Relaxed structures: Sc2ZrO

In Sc2ZrO, every Zr atom was replaced by Ti or Hf. Each began in the structure of Sc2ZrO, and the atoms and the lattice relaxed within its symmetry.

Sc2ZrO (Cmmm), relaxed in BEEF-vdW (VASP):
{"group": "Cmmm", "cell": {"a": 4.89, "b": 9.089, "c": 3.198}, "sites": [["O", "2d", 0, 0, 0.5], ["Sc", "4i", 0, 0.1629, 0], ["Zr", "2c", 0, 0.5, 0.5]]}

Sc2ZrO (Cmmm), relaxed in HISS (our DFT code):
{"group": "Cmmm", "cell": {"a": 4.923, "b": 9.001, "c": 3.197}, "sites": [["O", "2d", 0, 0, 0.5], ["Sc", "4i", 0, 0.1607, 0], ["Zr", "2c", 0, 0.5, 0.5]]}

Sc2TiO (Cmmm), relaxed in PBEsol (our DFT code):
{"group": "Cmmm", "cell": {"a": 4.172, "b": 9.588, "c": 3.152}, "sites": [["O", "2d", 0, 0, 0.5], ["Sc", "4i", 0, 0.153, 0], ["Ti", "2c", 0, 0.5, 0.5]]}

Sc2TiO (Cmmm), relaxed in BEEF-vdW (VASP):
{"group": "Cmmm", "cell": {"a": 4.276, "b": 9.616, "c": 3.188}, "sites": [["O", "2d", 0, 0, 0.5], ["Sc", "4i", 0, 0.155, 0], ["Ti", "2c", 0, 0.5, 0.5]]}

Sc2TiO (Cmmm), relaxed in r2SCAN+rVV10 (our DFT code):
{"group": "Cmmm", "cell": {"a": 4.219, "b": 9.569, "c": 3.164}, "sites": [["O", "2d", 0, 0, 0.5], ["Sc", "4i", 0, 0.1542, 0], ["Ti", "2c", 0, 0.5, 0.5]]}

Sc2TiO (Cmmm), relaxed in HISS (our DFT code):
{"group": "Cmmm", "cell": {"a": 4.28, "b": 9.455, "c": 3.143}, "sites": [["O", "2d", 0, 0, 0.5], ["Sc", "4i", 0, 0.1545, 0], ["Ti", "2c", 0, 0.5, 0.5]]}

Sc2TiO (Cmmm), relaxed in HSE06 (our DFT code):
{"group": "Cmmm", "cell": {"a": 4.214, "b": 9.62, "c": 3.167}, "sites": [["O", "2d", 0, 0, 0.5], ["Sc", "4i", 0, 0.1527, 0], ["Ti", "2c", 0, 0.5, 0.5]]}

Sc2HfO (Cmmm), relaxed in PBEsol (our DFT code) (doubtful: two programs disagree under PBEsol):
{"group": "Cmmm", "cell": {"a": 4.699, "b": 9.003, "c": 3.168}, "sites": [["Hf", "2c", 0, 0.5, 0.5], ["O", "2d", 0, 0, 0.5], ["Sc", "4i", 0, 0.1616, 0]]}

Sc2HfO (Cmmm), relaxed in BEEF-vdW (VASP):
{"group": "Cmmm", "cell": {"a": 4.812, "b": 9.055, "c": 3.202}, "sites": [["Hf", "2c", 0, 0.5, 0.5], ["O", "2d", 0, 0, 0.5], ["Sc", "4i", 0, 0.1634, 0]]}

Sc2HfO (Cmmm), relaxed in r2SCAN+rVV10 (our DFT code):
{"group": "Cmmm", "cell": {"a": 4.747, "b": 9.049, "c": 3.183}, "sites": [["Hf", "2c", 0, 0.5, 0.5], ["O", "2d", 0, 0, 0.5], ["Sc", "4i", 0, 0.1616, 0]]}

Sc2HfO (Cmmm), relaxed in HISS (our DFT code):
{"group": "Cmmm", "cell": {"a": 4.914, "b": 8.951, "c": 3.165}, "sites": [["Hf", "2c", 0, 0.5, 0.5], ["O", "2d", 0, 0, 0.5], ["Sc", "4i", 0, 0.1622, 0]]}

Sc2HfO (Cmmm), relaxed in HSE06 (our DFT code):
{"group": "Cmmm", "cell": {"a": 4.883, "b": 8.974, "c": 3.178}, "sites": [["Hf", "2c", 0, 0.5, 0.5], ["O", "2d", 0, 0, 0.5], ["Sc", "4i", 0, 0.1618, 0]]}

Sc2TiO (Cmmm), held on the lattice of Sc2ZrO, relaxed in r2SCAN (our DFT code):
{"group": "Cmmm", "cell": {"a": 4.845, "b": 9.11, "c": 3.19}, "sites": [["O", "2d", 0, 0, 0.5], ["Sc", "4i", 0, 0.1588, 0], ["Ti", "2c", 0, 0.5, 0.5]]}

Sc2TiO (Cmmm), held on the lattice of Sc2ZrO, relaxed in PBEsol (our DFT code):
{"group": "Cmmm", "cell": {"a": 4.769, "b": 9.031, "c": 3.16}, "sites": [["O", "2d", 0, 0, 0.5], ["Sc", "4i", 0, 0.1591, 0], ["Ti", "2c", 0, 0.5, 0.5]]}

Sc2TiO (Cmmm), held on the lattice of Sc2ZrO, relaxed in BEEF-vdW (VASP):
{"group": "Cmmm", "cell": {"a": 4.89, "b": 9.088, "c": 3.198}, "sites": [["O", "2d", 0, 0, 0.5], ["Sc", "4i", 0, 0.1611, 0], ["Ti", "2c", 0, 0.5, 0.5]]}

Sc2TiO (Cmmm), held on the lattice of Sc2ZrO, relaxed in r2SCAN+rVV10 (our DFT code):
{"group": "Cmmm", "cell": {"a": 4.828, "b": 9.087, "c": 3.181}, "sites": [["O", "2d", 0, 0, 0.5], ["Sc", "4i", 0, 0.1592, 0], ["Ti", "2c", 0, 0.5, 0.5]]}

Sc2TiO (Cmmm), held on the lattice of Sc2ZrO, relaxed in HISS (our DFT code):
{"group": "Cmmm", "cell": {"a": 4.922, "b": 9.004, "c": 3.197}, "sites": [["O", "2d", 0, 0, 0.5], ["Sc", "4i", 0, 0.1595, 0], ["Ti", "2c", 0, 0.5, 0.5]]}

Sc2TiO (Cmmm), held on the lattice of Sc2ZrO, relaxed in HSE06 (our DFT code):
{"group": "Cmmm", "cell": {"a": 4.897, "b": 9.019, "c": 3.204}, "sites": [["O", "2d", 0, 0, 0.5], ["Sc", "4i", 0, 0.1592, 0], ["Ti", "2c", 0, 0.5, 0.5]]}
